Relaxed surfaces of YRu4Ge2 (P42/mnm)

Miller indices refer to the conventional cell with roughly a = 7.5 Å, c = 4.0 Å. A slab's termination, or an adsorbate's site, needn't be the most stable one. Unless it was free, the lattice is the bulk crystal's, which may come from another functional.

A (110) slab (8 Ge, 16 Ru and 4 Y atoms), relaxed in RPBE with the first 16 atoms held:
28
Lattice="3.9698 0 0 0 10.8232 0 0 0 24.6837" pbc="T T F"
Ru 1.985 2.473 6.544
Ru 1.985 8.35 6.544
Ge 1.985 0 6.936
Ru 0 3.888 7.264
Ru 0 6.936 7.264
Ge 1.985 5.412 7.715
Ru 0 1.34 8.07
Ru 0 9.484 8.07
Ru 1.985 3.094 8.932
Ru 1.985 7.729 8.932
Y 1.985 0 10.372
Ge 0 2.336 10.372
Y 0 5.412 10.372
Ge 0 8.487 10.372
Ru 1.985 3.094 11.812
Ru 1.985 7.729 11.812
Ge 1.985 5.412 12.64
Ru 0 1.456 12.706
Ru 0 9.367 12.706
Ge 1.985 0 13.35
Ru 0 3.984 13.496
Ru 0 6.84 13.496
Ru 1.985 2.348 14.377
Ru 1.985 8.475 14.377
Y 0 0 15.448
Y 1.985 5.412 15.584
Ge 0 3.056 15.832
Ge 0 7.767 15.832

A (110) slab with N added as an adsorbate (16 Ge, 1 N, 32 Ru and 8 Y atoms), relaxed in RPBE with the first 36 atoms held:
57
Lattice="7.9396 0 0 0 10.8232 0 0 0 24.6837" pbc="T T F"
Ge 0 3.059 6.344
Ge 3.97 3.059 6.344
Ge 0 7.765 6.344
Ge 3.97 7.765 6.344
Y 1.985 5.412 6.557
Y 5.955 5.412 6.557
Y 0 0 6.733
Y 3.97 0 6.733
Ru 1.985 2.341 7.807
Ru 5.955 2.341 7.807
Ru 1.985 8.482 7.807
Ru 5.955 8.482 7.807
Ru 0 3.97 8.685
Ru 3.97 3.97 8.685
Ru 0 6.853 8.685
Ru 3.97 6.853 8.685
Ge 1.985 0 8.83
Ge 5.955 0 8.83
Ru 0 1.44 9.494
Ru 3.97 1.44 9.494
Ge 1.985 5.412 9.475
Ge 5.955 5.412 9.475
Ru 0 9.384 9.494
Ru 3.97 9.384 9.494
Ru 1.985 3.094 10.372
Ru 5.955 3.094 10.372
Ru 1.985 7.729 10.372
Ru 5.955 7.729 10.372
Y 1.985 0 11.812
Y 5.955 0 11.812
Ge 0 2.336 11.812
Ge 3.97 2.336 11.812
Y 0 5.412 11.812
Y 3.97 5.412 11.812
Ge 0 8.487 11.812
Ge 3.97 8.487 11.812
Ru 2.006 3.068 13.24
Ru 5.934 3.068 13.24
Ru 1.978 7.752 13.197
Ru 5.962 7.752 13.197
Ru 0 1.319 14.129
Ru 3.97 1.366 14.126
Ru 3.97 9.427 14.109
Ru 0 9.525 14.082
Ge 2.018 5.428 14.391
Ge 5.922 5.428 14.391
Ru 3.97 3.901 14.87
Ru 0 4.077 14.867
Ru 0 6.928 14.852
Ru 3.97 6.928 14.873
Ge 2.044 10.725 15.226
Ge 5.896 10.725 15.226
Ru 1.979 2.33 15.648
Ru 5.96 2.33 15.648
Ru 1.976 8.271 15.63
Ru 5.964 8.271 15.63
N 0 2.446 15.943

A (110) slab with N added as an adsorbate (16 Ge, 1 N, 32 Ru and 8 Y atoms), relaxed in RPBE with the first 36 atoms held:
57
Lattice="7.9396 0 0 0 10.8232 0 0 0 24.6837" pbc="T T F"
Ge 0 3.059 6.344
Ge 3.97 3.059 6.344
Ge 0 7.765 6.344
Ge 3.97 7.765 6.344
Y 1.985 5.412 6.557
Y 5.955 5.412 6.557
Y 0 0 6.733
Y 3.97 0 6.733
Ru 1.985 2.341 7.807
Ru 5.955 2.341 7.807
Ru 1.985 8.482 7.807
Ru 5.955 8.482 7.807
Ru 0 3.97 8.685
Ru 3.97 3.97 8.685
Ru 0 6.853 8.685
Ru 3.97 6.853 8.685
Ge 1.985 0 8.83
Ge 5.955 0 8.83
Ru 0 1.44 9.494
Ru 3.97 1.44 9.494
Ge 1.985 5.412 9.475
Ge 5.955 5.412 9.475
Ru 0 9.384 9.494
Ru 3.97 9.384 9.494
Ru 1.985 3.094 10.372
Ru 5.955 3.094 10.372
Ru 1.985 7.729 10.372
Ru 5.955 7.729 10.372
Y 1.985 0 11.812
Y 5.955 0 11.812
Ge 0 2.336 11.812
Ge 3.97 2.336 11.812
Y 0 5.412 11.812
Y 3.97 5.412 11.812
Ge 0 8.487 11.812
Ge 3.97 8.487 11.812
Ru 1.988 7.745 13.2
Ru 5.951 7.745 13.2
Ru 2.012 3.063 13.261
Ru 5.928 3.063 13.261
Ru 0 1.256 14.035
Ru 3.97 9.439 14.126
Ru 0 9.523 14.07
Ru 3.97 1.365 14.161
Ge 2.062 5.414 14.348
Ge 5.878 5.414 14.348
Ru 0 6.868 14.826
Ru 3.97 3.88 14.934
Ru 0 4.106 14.858
Ru 3.97 6.951 14.908
Ge 2.021 10.734 15.256
Ge 5.919 10.734 15.256
Ru 1.95 8.267 15.626
Ru 5.99 8.267 15.626
Ru 1.801 2.328 15.682
Ru 6.139 2.328 15.682
N 0 2.732 16.307
